Relaxed structures from a DFT study of As on In's site near the interface of Al2O3 on In-terminated InAs(001)

They can include metastable forms and reference structures, such as a clean host or a free molecule. Learned potentials proposed many of the starting structures, and made any amorphous part.

A periodic cell (Al124As81H4In95O208), relaxed in HSE06:
512
Lattice="12.2171 12.2171 0 -12.2171 12.2171 0 -0.1269 -0.2775 28.9809" pbc="T T T"
In 3.293 5.462 0.018
In 3.289 17.68 0.025
In -9.532 12.378 0.312
In 2.685 12.384 0.315
In -5.904 8.753 0.484
In 6.314 8.761 0.494
In -0.273 9.004 0.512
In -0.28 21.222 0.537
In -3.28 6.134 0.562
In -2.94 11.792 0.646
In 9.274 11.788 0.645
In -6.076 15.234 0.627
In 6.139 15.228 0.622
In -3.278 18.358 0.577
As 1.408 4.184 1.447
As 1.407 16.407 1.466
As 4.464 7.322 1.649
As 4.46 19.541 1.65
As 1.457 10.57 1.782
As 1.457 22.787 1.789
As -1.469 13.544 1.9
As 10.744 13.539 1.898
As -7.817 13.687 1.853
As 4.393 13.695 1.863
As -4.801 10.591 1.985
As 7.42 10.589 2.001
As -1.594 7.4 2.086
As -4.676 16.8 2.141
As 7.54 16.795 2.132
As -1.603 19.624 2.115
In 0.065 5.773 3.226
In 3.004 8.954 3.2
In 3.009 21.175 3.211
In 2.864 2.986 3.329
In 0.074 18.007 3.251
In -3.175 9.028 3.412
In -6.31 12.144 3.426
In 5.897 12.142 3.43
In -3.062 15.133 3.36
In 9.146 15.124 3.355
In 2.86 15.206 3.354
In 5.906 6.048 3.504
In 9.031 9.027 3.452
In 0.028 12.052 3.451
In 5.901 18.255 3.496
In 0.017 24.262 3.452
As 1.493 7.416 4.769
As 1.505 19.649 4.797
As -1.516 4.393 4.873
As 4.408 4.43 4.925
As -4.709 7.535 4.948
As -7.762 10.488 4.862
As -1.601 10.547 4.899
As 4.443 10.48 4.864
As -10.735 13.623 4.937
As -4.655 13.618 4.87
As 7.552 13.614 4.872
As -1.51 16.618 4.885
As 4.406 16.657 4.945
As -1.599 22.764 4.925
As 7.486 7.54 4.992
As 1.487 13.611 4.964
In -3.131 5.931 6.335
In -0.088 8.912 6.315
In 2.913 5.955 6.443
In -9.23 12.046 6.41
In 2.988 12.018 6.441
In -3.142 12.074 6.415
In 9.049 12.064 6.426
In -6.196 15.136 6.398
In 6.007 15.121 6.406
In -3.114 18.164 6.352
In -0.058 21.161 6.356
In -0.097 2.862 6.455
In -6.198 9.06 6.462
In 5.976 9.065 6.502
In -0.078 15.099 6.47
In 2.95 18.214 6.48
As -1.628 7.444 7.898
As 1.42 10.436 7.893
As -7.694 13.575 7.93
As -4.658 16.671 7.908
As 7.559 16.655 7.904
As -1.606 19.67 7.917
As 1.437 22.734 7.896
As 1.418 4.402 7.967
As 4.446 7.464 7.982
As -4.668 10.58 7.979
As 7.525 10.581 8.006
As -1.627 13.589 7.965
As 4.521 13.56 7.952
As 10.569 13.587 7.963
As 1.431 16.646 7.981
As 4.533 19.714 7.976
In -3.138 8.987 9.438
As 3.009 9.046 9.409
In -9.198 9.074 9.437
In -0.078 12.025 9.43
In -9.241 15.09 9.45
In -3.137 21.208 9.444
In -0.098 24.252 9.426
In -0.154 5.897 9.452
In -6.177 12.11 9.528
In -3.158 15.146 9.466
In 2.981 15.101 9.457
In 9.067 15.157 9.471
In -0.141 18.126 9.493
In -6.172 18.16 9.499
In 6.055 18.153 9.488
In 6.045 12.125 9.583
As 1.524 7.492 10.749
As 1.493 19.684 10.844
As -1.61 10.532 10.946
As 1.412 1.364 10.969
As -4.632 7.465 11.01
As -7.734 10.603 11.032
As 1.426 13.579 10.975
As -4.664 13.669 11.046
As -7.688 16.571 10.982
As 4.533 16.582 10.993
As -4.647 19.698 11.015
As -1.606 22.746 10.958
As -1.637 4.395 11.076
As 4.492 10.647 11.087
As 7.579 13.693 11.063
As -1.653 16.602 11.078
In 0.074 9.034 12.309
In 2.989 5.973 12.359
In 2.958 18.158 12.393
In 0.024 21.207 12.352
In -6.188 9.014 12.491
In 6.04 9.058 12.505
In -3.107 12.093 12.478
In 9.125 12.103 12.486
In -0.104 2.817 12.574
In -3.104 5.993 12.612
In -9.255 12.173 12.559
In 3.006 12.221 12.591
In -0.112 15.023 12.568
In -3.127 18.202 12.608
In -6.202 15.128 12.653
In 6.03 15.148 12.66
As -1.339 7.514 13.848
As 1.453 4.464 13.943
As 4.389 7.532 13.891
As -4.716 10.651 13.938
As -1.387 19.706 13.896
As 4.382 19.729 13.899
As 1.441 10.579 13.959
As 7.526 10.667 13.958
As 1.444 16.644 13.974
As 1.423 22.767 13.966
As -4.735 4.548 14.208
As -1.556 13.436 14.188
As 10.676 13.447 14.196
As -7.768 13.616 14.217
As 4.478 13.65 14.249
As -4.759 16.753 14.202
In -2.978 9.142 15.133
In -2.983 21.368 15.164
In -3.447 14.799 15.374
In 8.781 14.806 15.386
In 3.167 3.305 15.53
In 0.01 5.963 15.518
In -9.268 9.141 15.532
In 2.948 9.152 15.526
In 0.014 18.164 15.531
In 5.708 6.024 15.613
H -3.921 7.693 15.613
In 3.188 15.53 15.556
In 5.721 18.239 15.62
In -0.192 11.649 15.706
In -6.327 11.89 15.705
In 5.9 11.891 15.713
H -3.951 19.926 15.657
In -0.189 23.87 15.713
O -5.015 13.545 16.005
O 7.214 13.55 16.015
O -7.47 10.095 16.112
O 4.75 10.092 16.115
O -1.216 9.898 16.259
O -1.208 22.119 16.274
O 4 5.029 16.498
O 4.013 17.256 16.518
O -1.319 5.147 16.741
O -1.302 17.355 16.772
O 6.393 7.548 16.903
O -5.801 7.567 16.88
O 1.389 6.724 16.981
O 1.399 18.946 16.981
O 3.778 7.713 17.124
O 3.794 19.933 17.13
Al -7.03 8.77 17.199
Al 5.175 8.766 17.207
O -11.045 12.29 17.226
O 1.165 12.29 17.223
O 2.383 2.619 17.342
O -3.878 9.801 17.27
O 8.33 9.799 17.279
O 2.383 14.832 17.354
O -3.29 14.873 17.419
O 8.936 14.878 17.431
O 1.745 9.632 17.476
O 1.748 21.847 17.481
Al 3.029 6.116 17.579
O -2.473 7.717 17.606
Al -4.253 8.072 17.592
Al 7.961 8.061 17.581
Al 3.037 18.342 17.596
O -2.467 19.937 17.611
O -0.755 1.8 17.808
O -4.052 5.325 17.833
Al -2.413 5.944 17.755
Al -1.496 9.196 17.847
Al -4.953 13.571 17.773
Al 7.267 13.571 17.781
O -0.758 14.018 17.804
O -4.045 17.546 17.829
Al -2.406 18.165 17.763
Al 0.926 1.684 17.937
O -6.205 12.289 17.925
O 6.016 12.287 17.932
Al 0.922 13.9 17.938
Al -1.49 21.413 17.859
Al 1.328 8.08 18.127
Al 1.328 20.296 18.132
Al -10.364 11.148 18.385
Al 1.851 11.15 18.381
O -3.557 12.674 18.446
Al -3.544 10.953 18.533
Al 8.671 10.952 18.539
O 8.664 12.674 18.453
Al -4.001 3.771 18.581
O -6.502 9.627 18.598
O 5.703 9.625 18.604
Al -4.002 15.988 18.571
Al -2.235 13.969 18.713
Al 9.986 13.97 18.721
O -5.493 15 18.737
O 6.726 14.999 18.746
O -1.784 10.666 18.802
O 10.43 10.664 18.812
O 2.615 4.882 18.95
O -0.225 8.46 18.906
O -8.791 11.477 18.909
O 3.423 11.481 18.907
O -0.22 20.677 18.917
Al 2.934 3.143 18.963
Al -7.117 11.235 18.981
Al 5.097 11.237 18.985
Al 2.929 15.356 18.974
O 2.613 17.095 18.957
O 2.431 7.36 19.3
O -4.664 7.71 19.308
O 7.555 7.712 19.306
O 2.439 19.57 19.296
O -6.68 17.343 19.436
O 5.534 17.344 19.444
O -2.183 5.888 19.5
O -2.184 18.111 19.506
O 1.596 2.137 19.598
O 1.59 14.348 19.604
O -3.009 3.039 19.869
Al -5.834 6.509 19.911
Al 6.384 6.509 19.903
O -11.436 11.539 19.876
O 0.781 11.538 19.874
O -3.011 15.254 19.859
O -4.183 10.224 19.955
O 8.029 10.227 19.961
O -7.987 14.864 20.083
O 4.229 14.864 20.091
Al -6.417 15.757 20.051
Al 5.799 15.758 20.058
Al -5.651 9.163 20.191
Al 6.566 9.162 20.191
Al -1.028 11.516 20.154
Al 11.189 11.516 20.16
O 0.237 6.187 20.34
O -6.949 7.827 20.348
O 5.268 7.824 20.35
O -1.605 13.157 20.308
O 10.614 13.157 20.314
O 0.238 18.405 20.345
Al 1.946 5.703 20.419
Al 1.945 17.915 20.424
O -0.67 3.397 20.492
Al 3.562 7.917 20.543
O -0.676 15.616 20.489
Al 3.562 20.132 20.545
Al -1.074 5.044 20.553
Al -0.583 7.827 20.559
Al -1.075 17.264 20.556
Al -0.583 20.044 20.568
O -6.678 10.792 20.753
O 5.537 10.796 20.758
Al -3.137 6.611 20.857
Al -3.14 18.833 20.859
Al 0.834 2.803 21.043
O -2.325 8.163 20.961
Al 0.825 15.017 21.045
O -2.325 20.383 20.967
O -9.243 9.423 21.228
O 2.976 9.425 21.231
O -4.744 6.081 21.256
O -4.746 18.297 21.251
Al -2.123 2.396 21.372
Al -3.296 9.738 21.429
Al 8.919 9.74 21.432
Al -10.684 12.166 21.409
Al 1.533 12.167 21.407
Al -2.126 14.612 21.365
O 3.099 6.514 21.495
O -1.619 10.542 21.521
O 10.598 10.543 21.527
O 3.098 18.729 21.497
O 1.715 4.238 21.573
O -8.928 12.313 21.611
O 3.288 12.315 21.614
Al -7.989 13.869 21.637
Al 4.227 13.871 21.645
O -5.522 15.803 21.58
O 6.695 15.805 21.586
O 1.709 16.451 21.576
O -6.293 13.308 21.656
O 5.923 13.311 21.662
O -2.092 5.526 21.888
O -4.866 8.813 21.93
O 7.35 8.812 21.932
Al -8.138 10.664 21.911
Al 4.079 10.666 21.917
O -2.094 17.747 21.891
O 0.295 8.289 21.956
O 0.297 20.506 21.963
O 0.828 1.406 22.105
O 0.825 13.621 22.107
Al -5.624 11.743 22.238
Al 6.593 11.745 22.24
O -3.949 11.169 22.348
O -3.452 13.894 22.347
O 0.841 10.941 22.45
O 8.267 11.17 22.353
O 8.767 13.895 22.352
Al 1.654 9.344 22.498
Al 1.658 21.562 22.504
O 0.841 23.158 22.452
Al -5.145 14.395 22.608
Al 7.073 14.397 22.614
Al -5.13 5.15 22.724
Al -5.131 17.365 22.718
O -1.236 2.977 22.936
O -8.382 14.925 22.928
O 3.833 14.927 22.935
O -1.237 15.192 22.93
O 5.283 5.17 22.997
Al 4.037 6.41 22.959
O 5.281 17.39 23.002
Al 4.034 18.628 22.964
Al -0.798 10.771 23.089
Al -0.796 22.988 23.093
O -7.388 7.918 23.154
O 4.828 7.918 23.159
O -6.864 10.937 23.157
O 5.355 10.94 23.162
Al 1.51 4.588 23.359
O 0.139 5.621 23.419
Al -5.68 8.159 23.378
Al 6.536 8.159 23.38
Al -3.242 12.418 23.444
Al 8.976 12.419 23.448
Al 1.502 16.801 23.358
O 0.134 17.838 23.423
O -3.756 4.345 23.527
O -1.37 12.434 23.5
O 10.849 12.435 23.504
O -3.757 16.562 23.524
Al -0.15 1.702 23.647
Al -1.767 4.968 23.598
O -9.208 10.402 23.589
O 3.01 10.408 23.592
Al -0.153 13.918 23.647
Al -1.77 17.187 23.598
Al 0.023 7.442 23.798
O 1.784 8.242 23.829
O -5.064 12.8 23.786
O 7.154 12.803 23.791
Al 0.024 19.66 23.803
O 1.791 20.452 23.83
Al -7.423 15.951 23.913
Al 4.792 15.955 23.919
O 2.855 5.582 24.044
O -4.983 6.628 23.969
O 2.847 17.793 24.042
O -4.984 18.843 23.965
O -0.723 9.385 24.169
O -5.872 15.071 24.182
O 6.343 15.075 24.186
O -0.717 21.6 24.171
O 1.079 3.143 24.268
O -1.734 6.74 24.293
O 1.073 15.358 24.27
O -1.736 18.959 24.294
Al -7.955 11.308 24.437
Al 4.264 11.314 24.441
O -5.644 9.089 24.958
O 6.572 9.089 24.961
O -3.286 11.349 24.953
O 8.933 11.346 24.955
O -7.732 12.895 25.049
Al -3.879 3.635 25.13
Al 2.656 9.189 25.058
O 4.489 12.901 25.054
Al -3.883 15.849 25.125
Al 2.66 21.397 25.062
O 0.615 0.91 25.238
O 0.61 13.128 25.241
O -2.145 4.155 25.341
Al -5.726 13.502 25.33
Al 6.491 13.507 25.334
O -2.149 16.371 25.337
O 4.499 4.506 25.546
Al -4.726 10.47 25.533
Al 7.49 10.472 25.535
O 4.498 16.736 25.551
Al 3.443 5.97 25.726
O 0.389 7.542 25.685
Al 3.416 18.177 25.726
O 0.4 19.762 25.69
Al -4.898 6.404 25.759
O 3.554 7.774 25.765
O -8.006 10.153 25.771
O 4.211 10.161 25.776
Al -4.914 18.615 25.753
O 3.566 19.977 25.764
Al 1.313 2.464 25.871
Al -0.235 9.282 25.891
O -4.041 14.232 25.9
O 8.177 14.234 25.904
Al 1.309 14.68 25.873
Al -0.234 21.495 25.894
Al -1.762 6.897 26.02
O 1.429 10.169 25.998
Al -1.784 19.111 26.019
O 1.433 22.382 25.999
Al 5.194 8.448 26.149
O -4.965 4.629 26.163
Al -7.014 8.442 26.153
O -5.768 11.733 26.217
O 6.45 11.736 26.221
O -4.968 16.843 26.162
O -0.837 10.928 26.427
Al -11.542 11.788 26.412
Al 0.672 11.791 26.415
O -0.835 23.142 26.428
O -6.385 6.867 26.518
O 5.798 6.854 26.489
O -3.465 7.094 26.489
O -3.485 19.311 26.488
Al -2.52 11.181 26.553
Al 9.699 11.178 26.554
Al -8.117 13.593 26.622
Al 4.102 13.598 26.626
O -6.58 14.451 26.699
O 5.637 14.461 26.703
O -9.457 14.575 26.733
O 2.759 14.577 26.731
Al -6.555 16.242 26.766
Al 5.663 16.254 26.77
Al -1.303 4.038 26.864
O -1.486 8.437 26.916
O -3.783 9.956 26.921
O 8.431 9.959 26.926
Al -1.306 16.255 26.861
O -1.497 20.65 26.905
O 0.197 3.141 27.023
O -0.795 5.719 27.049
O 0.197 15.363 27.026
O -0.808 17.939 27.044
O 2.325 5.678 27.068
Al -7.105 10.974 27.101
Al 5.114 10.977 27.107
O 2.308 17.893 27.075
Al 0.774 6.613 27.157
Al 0.759 18.832 27.164
Al -3.497 14.016 27.613
Al 8.721 14.013 27.615
Al -3.109 8.56 27.748
O -6.709 9.394 27.711
O 5.51 9.392 27.711
O -8.173 12.176 27.742
O 4.049 12.181 27.749
O -2.754 12.42 27.723
O 9.467 12.418 27.724
Al -3.114 20.777 27.749
O -2.132 2.881 27.923
O -2.135 15.101 27.92
O -11.259 12.574 27.998
O 0.958 12.578 28
H -3.057 5.029 28.099
H -3.048 17.255 28.114
O -7.203 16.474 28.395
O 5.01 16.476 28.398
O 0.956 7.579 28.546
O 0.936 19.791 28.558
In -0.258 2.056 28.809
O -4.68 13.898 28.844
O 7.536 13.887 28.844
In -0.259 14.281 28.813
O -4.199 7.73 28.923
O -4.203 19.947 28.924
O -2.187 9.716 28.97
O -2.188 21.929 28.969
